Relaxed structures from a DFT study of interstitial N at the coincidence interface of RuAl(110) with Si-terminated 3C-SiC(111)

They can include metastable forms and reference structures, such as a clean host or a free molecule. Learned potentials proposed many of the starting structures, and made any amorphous part.

A slab (Al78C80NRu78Si80, net moment 9.2 μB), relaxed in r2SCAN with the first 66 atoms held:
317
Lattice="-8.9482 8.4365 0 -5.9655 -12.6547 0 0 0 33.66" pbc="T T F"
Si -3.815 -3.89 14.043
Si -0.074 -0.059 14.044
Si -10.504 2.497 14.022
Si -5.266 -9.76 14.102
Si -7.515 -7.658 14.121
Si -4.512 -6.818 14.068
Si -9.772 -5.571 14.098
Si -6.78 -4.674 14.054
Si -11.979 -3.455 14.092
Si -9.026 -2.583 14.074
Si -6.049 -1.75 14.074
Si -3.044 -0.958 14.117
Si -11.249 -0.465 14.066
Si -8.294 0.38 14.081
Si -5.274 1.254 14.079
Si -2.323 2.077 14.072
Si -7.533 3.328 14.097
Si -4.564 4.195 14.066
Si -9.776 5.386 14.07
Si -6.815 6.277 14.053
C -4.012 -8.504 14.644
C -8.513 -4.281 14.636
C -10.742 -2.168 14.622
C -6.299 4.602 14.642
C -7.003 -9.369 14.675
C -9.242 -7.257 14.709
C -3.278 -5.556 14.661
C -11.516 -5.171 14.701
C -5.529 -3.414 14.696
C -2.553 -2.675 14.686
C -7.768 -1.312 14.749
C -4.812 -0.457 14.726
C -10.011 0.809 14.672
C -7.011 1.589 14.706
C -4.04 2.533 14.726
C -9.258 3.713 14.658
C -8.579 6.693 14.696
C -6.235 -6.356 14.803
C -13.73 -3.068 14.751
C -1.851 0.372 14.762
Ru -6.372 -0.106 16.366
Ru -6.388 -4.475 16.504
Ru -9.369 -4.341 16.546
Ru -3.488 -0.151 16.487
Ru -0.463 -0.214 16.475
Ru -9.481 -8.559 16.567
Ru -6.478 -8.618 16.611
Ru -12.351 -4.352 16.628
Ru -3.326 -4.41 16.563
Ru -9.439 -0.077 16.608
Al -11.008 1.851 16.601
Al -7.975 -6.51 16.725
Al -10.937 -6.439 16.668
Al -4.968 -2.362 16.663
Al -13.923 -2.303 16.742
Al -2.024 -2.256 16.685
Al -10.909 -2.214 16.676
Al -7.884 -2.237 16.699
Ru -12.575 -0.149 16.739
Al -7.847 1.945 16.654
Al -4.851 2.02 16.721
Ru -6.439 4.141 16.685
Al -7.944 6.161 16.658
Al -7.885 -10.7 16.758
Al -4.991 -6.472 16.762
Ru -9.382 3.953 16.754
N -6.543 -11.003 5.499
Si -4.615 -6.784 6.472
Si -9.773 -5.509 6.523
Si -6.809 -4.666 6.524
Si -3.839 -3.824 6.497
Si -9.019 -2.555 6.514
Si -6.062 -1.707 6.512
Si -11.305 -0.438 6.467
Si -8.299 0.399 6.487
Si -5.298 1.231 6.473
Si -10.546 2.513 6.479
Si -7.559 3.352 6.485
Si -4.544 4.203 6.471
Si -9.824 5.477 6.468
Si -6.829 6.308 6.466
Si -6.151 -12.466 6.556
Si -8.058 -10.631 6.56
Si -5.504 -9.886 6.55
Si -7.561 -7.617 6.576
Si -3.096 -0.867 6.566
Si -12.021 -3.396 6.907
C -4.149 -8.541 6.978
C -3.971 2.482 6.984
C -8.579 6.81 6.982
C -9.295 -7.192 7.147
C -6.315 -6.353 7.146
C -3.341 -5.536 7.088
C -11.525 -5.101 7.104
C -8.544 -4.245 7.138
C -5.566 -3.404 7.124
C -2.592 -2.571 7.128
C -10.77 -2.129 7.098
C -7.796 -1.289 7.127
C -4.827 -0.449 7.142
C -10.048 0.811 7.097
C -7.04 1.661 7.098
C -9.294 3.784 7.09
C -6.3 4.616 7.087
C -7.073 -9.251 7.288
C -13.72 -2.997 7.266
C -1.879 0.343 7.282
Si -4.095 -8.492 8.979
Si -9.288 -7.203 9.046
Si -6.303 -6.361 9.044
Si -3.33 -5.527 8.992
Si -8.534 -4.253 9.042
Si -5.556 -3.408 9.024
Si -2.584 -2.574 9.027
Si -7.787 -1.295 9.028
Si -4.818 -0.451 9.04
Si -10.037 0.812 8.998
Si -7.046 1.654 9
Si -4.033 2.492 8.982
Si -9.293 3.762 8.992
Si -6.305 4.604 8.99
Si -8.562 6.734 8.981
Si -7.059 -9.291 9.123
Si -11.529 -5.104 9.073
Si -13.765 -2.986 9.142
Si -10.771 -2.133 9.071
Si -1.853 0.37 9.119
C -11.029 -6.792 9.645
C -5.053 -5.102 9.637
C -2.078 -4.271 9.624
C -9.522 -0.877 9.634
C -11.784 1.206 9.594
C -8.783 2.068 9.617
C -5.781 2.912 9.597
C -8.044 5.031 9.597
C -6.558 -11.006 9.704
C -8.795 -8.893 9.682
C -5.79 -8.05 9.68
C -8.04 -5.946 9.665
C -13.27 -4.693 9.665
C -10.275 -3.837 9.662
C -7.288 -2.989 9.651
C -4.312 -2.145 9.654
C -12.507 -1.721 9.667
C -1.331 -1.324 9.674
C -6.548 -0.032 9.653
C -3.578 0.809 9.681
Si -5.046 -5.11 11.532
Si -2.075 -4.274 11.524
Si -9.522 -0.882 11.544
Si -11.768 1.206 11.517
Si -8.776 2.058 11.523
Si -5.79 2.916 11.522
Si -8.044 5.008 11.525
Si -6.546 -11.004 11.587
Si -8.789 -8.89 11.578
Si -5.78 -8.061 11.578
Si -11.031 -6.795 11.554
Si -8.032 -5.954 11.566
Si -13.265 -4.694 11.563
Si -10.271 -3.842 11.577
Si -7.283 -2.994 11.55
Si -4.31 -2.155 11.552
Si -12.497 -1.726 11.572
Si -1.329 -1.331 11.567
Si -6.545 -0.031 11.556
Si -3.571 0.807 11.574
C -3.807 -3.848 12.144
C -11.247 -0.469 12.147
C -10.517 2.466 12.121
C -7.524 3.311 12.143
C -5.28 -9.767 12.188
C -7.513 -7.636 12.196
C -4.542 -6.794 12.166
C -9.775 -5.545 12.182
C -6.775 -4.694 12.159
C -12.015 -3.437 12.172
C -9.008 -2.574 12.165
C -6.039 -1.727 12.175
C -3.067 -0.896 12.199
C -0.092 -0.051 12.171
C -8.276 0.371 12.163
C -5.293 1.234 12.178
C -2.317 2.062 12.187
C -4.556 4.178 12.156
C -9.772 5.414 12.158
C -6.809 6.272 12.156
Ru -6.447 -10.723 18.744
Al -7.957 -8.584 18.705
Ru -12.399 -6.478 18.741
Ru -3.459 -6.505 18.741
Ru -9.441 -6.445 18.728
Al -13.895 -4.378 18.742
Al -7.914 -4.36 18.678
Al -4.936 -4.379 18.679
Ru -9.409 -2.261 18.696
Ru -6.423 -2.257 18.67
Ru -12.41 -2.236 18.726
Ru -3.475 -2.239 18.698
Al -10.872 -0.156 18.745
Al -4.962 -0.154 18.697
Al -1.943 -0.174 18.728
Al -7.915 -0.147 18.705
Ru -3.437 1.927 18.742
Ru -9.437 1.999 18.669
Ru -6.419 1.952 18.695
Al -4.901 4.068 18.748
Ru -9.423 6.147 18.678
Al -5.021 -8.594 18.825
Ru -6.464 -6.477 18.766
Al -10.94 -4.346 18.76
Al -10.988 4.078 18.791
Al -7.886 4.072 18.831
Ru -9.41 -8.591 20.841
Al -10.912 -6.475 20.849
Ru -9.416 -4.358 20.835
Ru -6.44 -4.362 20.813
Ru -3.485 -4.37 20.842
Al -13.9 -2.26 20.849
Al -10.907 -2.254 20.829
Al -7.924 -2.254 20.816
Al -4.957 -2.256 20.826
Al -1.97 -2.267 20.822
Ru -3.459 -0.161 20.835
Ru -0.471 -0.167 20.835
Ru -9.411 -0.141 20.825
Ru -6.439 -0.15 20.814
Al -10.908 1.96 20.832
Al -7.935 1.962 20.814
Al -4.944 1.951 20.841
Ru -9.432 4.065 20.849
Al -7.931 6.165 20.834
Al -7.93 -10.717 20.86
Ru -6.474 -8.596 20.869
Al -7.95 -6.469 20.853
Al -4.954 -6.487 20.856
Ru -12.411 -4.373 20.852
Ru -12.401 -0.148 20.855
Ru -6.417 4.059 20.859
Al -10.908 -4.367 22.946
Al -7.927 -4.368 22.941
Al -4.962 -4.373 22.949
Ru -9.419 -2.258 22.947
Ru -6.443 -2.259 22.948
Ru -3.462 -2.265 22.948
Al -10.908 -0.15 22.943
Al -4.952 -0.154 22.94
Al -1.968 -0.156 22.944
Al -7.928 -0.149 22.937
Al -10.921 4.064 22.946
Al -7.93 4.066 22.945
Ru -6.439 -10.702 22.965
Al -7.943 -8.591 22.973
Al -4.953 -8.588 22.952
Ru -12.407 -6.479 22.959
Ru -9.425 -6.476 22.964
Ru -6.447 -6.48 22.961
Ru -3.456 -6.479 22.958
Al -13.902 -4.374 22.953
Ru -12.404 -2.261 22.955
Ru -9.421 1.958 22.95
Ru -6.441 1.956 22.951
Ru -3.46 1.953 22.96
Al -4.938 4.068 22.958
Ru -9.427 6.171 22.951
Ru -12.404 -4.37 25.044
Ru -9.421 -4.369 25.045
Ru -6.443 -4.37 25.047
Ru -3.458 -4.371 25.042
Ru -12.405 -0.151 25.045
Ru -9.422 -0.153 25.04
Ru -6.442 -0.154 25.041
Ru -3.461 -0.154 25.043
Ru -0.479 -0.153 25.047
Ru -9.423 4.066 25.044
Ru -6.442 4.067 25.046
Al -7.934 -10.698 25.064
Ru -9.427 -8.589 25.059
Ru -6.44 -8.59 25.054
Al -10.915 -6.479 25.064
Al -7.933 -6.48 25.066
Al -4.952 -6.479 25.059
Al -13.896 -2.263 25.062
Al -10.911 -2.261 25.055
Al -7.931 -2.261 25.054
Al -4.952 -2.263 25.053
Al -1.97 -2.262 25.054
Al -10.912 1.957 25.056
Al -7.931 1.956 25.055
Al -4.952 1.955 25.059
Al -7.934 6.176 25.058
Al -7.932 -8.588 27.141
Al -4.946 -8.589 27.135
Al -13.897 -4.369 27.129
Al -10.914 -4.372 27.13
Al -7.933 -4.373 27.134
Al -4.948 -4.372 27.129
Al -10.912 -0.153 27.127
Al -7.933 -0.155 27.127
Al -4.952 -0.153 27.128
Al -1.969 -0.151 27.131
Ru -9.423 1.958 27.149
Al -10.916 4.067 27.128
Al -7.934 4.067 27.13
Al -4.955 4.064 27.137
Ru -6.44 -10.697 27.158
Ru -12.41 -6.48 27.155
Ru -9.426 -6.481 27.16
Ru -6.439 -6.478 27.158
Ru -3.456 -6.481 27.15
Ru -12.403 -2.262 27.152
Ru -9.422 -2.263 27.152
Ru -6.441 -2.263 27.151
Ru -3.461 -2.261 27.15
Ru -6.444 1.953 27.152
Ru -3.46 1.956 27.157
Ru -9.426 6.177 27.151

A slab (Al78C80NRu78Si80, net moment 8.1 μB), relaxed in r2SCAN with the first 66 atoms held:
317
Lattice="-8.9482 8.4365 0 -5.9655 -12.6547 0 0 0 33.66" pbc="T T F"
Si -3.815 -3.89 14.043
Si -0.074 -0.059 14.044
Si -10.504 2.497 14.022
Si -5.266 -9.76 14.102
Si -7.515 -7.658 14.121
Si -4.512 -6.818 14.068
Si -9.772 -5.571 14.098
Si -6.78 -4.674 14.054
Si -11.979 -3.455 14.092
Si -9.026 -2.583 14.074
Si -6.049 -1.75 14.074
Si -3.044 -0.958 14.117
Si -11.249 -0.465 14.066
Si -8.294 0.38 14.081
Si -5.274 1.254 14.079
Si -2.323 2.077 14.072
Si -7.533 3.328 14.097
Si -4.564 4.195 14.066
Si -9.776 5.386 14.07
Si -6.815 6.277 14.053
C -4.012 -8.504 14.644
C -8.513 -4.281 14.636
C -10.742 -2.168 14.622
C -6.299 4.602 14.642
C -7.003 -9.369 14.675
C -9.242 -7.257 14.709
C -3.278 -5.556 14.661
C -11.516 -5.171 14.701
C -5.529 -3.414 14.696
C -2.553 -2.675 14.686
C -7.768 -1.312 14.749
C -4.812 -0.457 14.726
C -10.011 0.809 14.672
C -7.011 1.589 14.706
C -4.04 2.533 14.726
C -9.258 3.713 14.658
C -8.579 6.693 14.696
C -6.235 -6.356 14.803
C -13.73 -3.068 14.751
C -1.851 0.372 14.762
Ru -6.372 -0.106 16.366
Ru -6.388 -4.475 16.504
Ru -9.369 -4.341 16.546
Ru -3.488 -0.151 16.487
Ru -0.463 -0.214 16.475
Ru -9.481 -8.559 16.567
Ru -6.478 -8.618 16.611
Ru -12.351 -4.352 16.628
Ru -3.326 -4.41 16.563
Ru -9.439 -0.077 16.608
Al -11.008 1.851 16.601
Al -7.975 -6.51 16.725
Al -10.937 -6.439 16.668
Al -4.968 -2.362 16.663
Al -13.923 -2.303 16.742
Al -2.024 -2.256 16.685
Al -10.909 -2.214 16.676
Al -7.884 -2.237 16.699
Ru -12.575 -0.149 16.739
Al -7.847 1.945 16.654
Al -4.851 2.02 16.721
Ru -6.439 4.141 16.685
Al -7.944 6.161 16.658
Al -7.885 -10.7 16.758
Al -4.991 -6.472 16.762
Ru -9.382 3.953 16.754
Si -5.338 -9.701 6.505
Si -7.564 -7.611 6.519
Si -4.591 -6.765 6.51
Si -9.779 -5.51 6.52
Si -6.808 -4.667 6.521
Si -3.834 -3.812 6.505
Si -9.023 -2.555 6.514
Si -6.063 -1.706 6.512
Si -3.094 -0.865 6.515
Si -11.295 -0.419 6.507
Si -0.131 -0.042 6.513
Si -8.303 0.4 6.506
Si -5.321 1.243 6.515
Si -2.344 2.081 6.515
Si -10.543 2.509 6.501
Si -7.565 3.346 6.508
Si -4.574 4.193 6.519
Si -9.809 5.456 6.513
Si -6.838 6.286 6.514
Si -12.04 -3.395 6.851
C -7.062 -9.308 7.13
C -4.079 -8.464 7.121
C -9.297 -7.198 7.138
C -6.317 -6.359 7.139
C -3.332 -5.513 7.109
C -11.534 -5.098 7.105
C -8.546 -4.247 7.134
C -5.566 -3.402 7.125
C -13.781 -2.98 7.093
C -2.586 -2.558 7.128
C -10.78 -2.133 7.096
C -7.798 -1.291 7.132
C -4.82 -0.448 7.136
C -1.841 0.392 7.14
C -10.038 0.814 7.123
C -7.056 1.657 7.126
C -4.071 2.502 7.135
C -9.296 3.766 7.12
C -6.311 4.609 7.123
C -8.556 6.716 7.133
Si -7.055 -9.307 9.033
Si -4.072 -8.467 9.028
Si -9.287 -7.205 9.039
Si -6.307 -6.364 9.038
Si -3.326 -5.52 9.012
Si -8.535 -4.254 9.041
Si -5.557 -3.409 9.026
Si -2.583 -2.567 9.027
Si -7.788 -1.297 9.032
Si -4.815 -0.454 9.035
Si -1.84 0.384 9.039
Si -10.035 0.813 9.023
Si -7.051 1.653 9.026
Si -4.067 2.498 9.037
Si -9.293 3.757 9.021
Si -6.312 4.599 9.026
Si -8.555 6.705 9.037
Si -11.528 -5.102 9.067
Si -13.776 -2.983 9.06
Si -10.773 -2.138 9.063
C -6.555 -11.005 9.649
C -11.028 -6.79 9.648
C -5.056 -5.104 9.639
C -13.27 -4.681 9.648
C -2.078 -4.262 9.636
C -12.514 -1.73 9.646
C -9.524 -0.883 9.638
C -11.771 1.224 9.634
C -8.784 2.065 9.641
C -5.801 2.912 9.646
C -8.043 5.013 9.647
C -8.781 -8.895 9.661
C -5.802 -8.06 9.658
C -8.041 -5.947 9.662
C -10.274 -3.838 9.66
C -7.288 -2.992 9.652
C -4.313 -2.146 9.654
C -1.337 -1.307 9.659
C -6.545 -0.036 9.657
C -3.565 0.803 9.664
Si -5.049 -5.112 11.533
Si -2.075 -4.269 11.533
Si -9.524 -0.886 11.546
Si -11.764 1.212 11.535
Si -8.776 2.057 11.541
Si -5.797 2.916 11.546
Si -8.044 5.001 11.55
Si -6.545 -11.003 11.556
Si -8.778 -8.89 11.566
Si -5.79 -8.066 11.565
Si -11.029 -6.794 11.555
Si -8.032 -5.955 11.564
Si -13.264 -4.684 11.553
Si -10.27 -3.843 11.575
Si -7.284 -2.996 11.551
Si -4.31 -2.156 11.552
Si -12.502 -1.734 11.561
Si -1.335 -1.32 11.559
Si -6.543 -0.034 11.559
Si -3.561 0.801 11.565
C -3.81 -3.849 12.146
C -11.251 -0.473 12.144
C -10.515 2.471 12.134
C -5.283 -9.77 12.176
C -7.514 -7.635 12.196
C -4.548 -6.798 12.164
C -9.774 -5.544 12.182
C -6.776 -4.695 12.159
C -12.014 -3.436 12.172
C -9.008 -2.576 12.166
C -6.039 -1.73 12.176
C -3.068 -0.897 12.201
C -0.092 -0.046 12.161
C -8.276 0.367 12.167
C -5.286 1.23 12.178
C -2.311 2.06 12.175
C -7.527 3.307 12.17
C -4.55 4.177 12.154
C -9.775 5.423 12.16
C -6.809 6.278 12.155
Ru -6.447 -10.723 18.743
Al -7.959 -8.584 18.706
Ru -12.399 -6.478 18.741
Ru -3.458 -6.505 18.74
Ru -9.442 -6.444 18.729
Al -13.895 -4.378 18.742
Al -7.914 -4.359 18.678
Al -4.935 -4.379 18.678
Ru -9.409 -2.261 18.696
Ru -6.423 -2.258 18.67
Ru -12.41 -2.236 18.728
Ru -3.474 -2.239 18.699
Al -10.872 -0.156 18.745
Al -4.963 -0.154 18.696
Al -1.944 -0.174 18.729
Al -7.914 -0.147 18.704
Ru -3.438 1.927 18.741
Ru -9.437 2 18.666
Ru -6.42 1.953 18.694
Ru -9.422 6.147 18.677
Al -5.02 -8.595 18.825
Ru -6.465 -6.477 18.765
Al -10.941 -4.346 18.76
Al -10.985 4.078 18.793
Al -7.885 4.072 18.834
Al -4.903 4.069 18.75
Ru -9.413 -8.589 20.843
Al -4.958 -6.487 20.849
Ru -9.418 -4.359 20.834
Ru -6.439 -4.362 20.809
Ru -3.483 -4.371 20.842
Al -13.902 -2.261 20.85
Al -10.906 -2.255 20.833
Al -7.925 -2.255 20.815
Al -4.96 -2.256 20.825
Al -1.964 -2.268 20.822
Ru -3.46 -0.162 20.834
Ru -0.471 -0.168 20.836
Ru -9.411 -0.141 20.825
Ru -6.44 -0.149 20.814
Al -10.906 1.96 20.83
Al -7.936 1.963 20.816
Al -4.946 1.952 20.839
Al -7.93 6.164 20.837
Al -7.926 -10.717 20.853
Ru -6.474 -8.595 20.867
Al -10.915 -6.475 20.853
Al -7.951 -6.468 20.854
Ru -12.412 -4.374 20.854
Ru -12.401 -0.149 20.857
Ru -9.43 4.065 20.854
Ru -6.418 4.061 20.865
Ru -3.468 -6.481 22.946
Al -10.91 -4.366 22.943
Al -7.924 -4.367 22.934
Al -4.966 -4.368 22.94
Ru -6.446 -2.256 22.946
Ru -3.46 -2.267 22.94
Al -10.902 -0.152 22.948
Al -4.956 -0.153 22.941
Al -1.967 -0.161 22.942
Al -7.928 -0.144 22.942
Ru -9.423 1.959 22.946
Ru -6.438 1.959 22.947
Ru -3.45 1.955 22.948
Ru -6.444 -10.703 22.969
Al -7.94 -8.588 22.969
Al -4.955 -8.593 22.952
Ru -12.41 -6.481 22.969
Ru -9.425 -6.474 22.966
Ru -6.443 -6.481 22.962
Al -13.905 -4.376 22.952
Ru -12.405 -2.263 22.956
Ru -9.417 -2.258 22.951
Al -10.913 4.062 22.952
Al -7.93 4.064 22.971
Al -4.946 4.069 22.969
Ru -9.422 6.166 22.957
Ru -6.442 -8.589 25.049
Ru -12.407 -4.364 25.036
Ru -9.417 -4.371 25.032
Ru -6.435 -4.371 25.038
Ru -3.463 -4.366 25.029
Al -4.955 -2.255 25.039
Al -1.968 -2.264 25.041
Ru -12.406 -0.159 25.041
Ru -3.461 -0.157 25.036
Ru -0.485 -0.148 25.042
Al -10.947 1.959 25.017
Al -7.931 1.959 25.024
Al -4.917 1.964 25.02
Al -7.945 -10.692 25.078
Ru -9.422 -8.578 25.051
Al -10.921 -6.48 25.067
Al -7.925 -6.477 25.069
Al -4.942 -6.484 25.072
Al -13.902 -2.26 25.066
Al -10.904 -2.255 25.059
Al -7.926 -2.268 25.061
Ru -9.416 -0.133 25.067
Ru -6.442 -0.13 25.066
Ru -9.425 4.047 25.092
Ru -6.446 4.051 25.097
Al -7.94 6.179 25.075
Al -7.942 -8.584 27.142
Al -4.937 -8.581 27.135
Al -10.909 -4.359 27.122
Al -7.917 -4.378 27.132
Al -4.914 -4.41 27.129
Al -13.916 -4.349 27.13
Ru -12.409 -2.264 27.148
Ru -3.462 -2.25 27.133
Al -7.917 -0.29 27.101
Al -10.907 -0.192 27.145
Al -4.949 -0.163 27.145
Al -2.006 -0.094 27.134
Al -10.947 4.084 27.118
Al -4.933 4.114 27.133
Ru -6.448 -10.675 27.157
Ru -9.418 -6.46 27.154
Ru -6.431 -6.482 27.157
Ru -3.399 -6.497 27.156
Ru -12.392 -6.421 27.165
Ru -9.426 -2.3 27.16
Ru -6.396 -2.308 27.151
Ru -9.374 1.941 27.207
Ru -6.497 1.952 27.21
Ru -3.52 1.978 27.162
Al -7.948 4.244 27.189
Ru -9.483 6.238 27.156
N -7.938 2.521 28.217
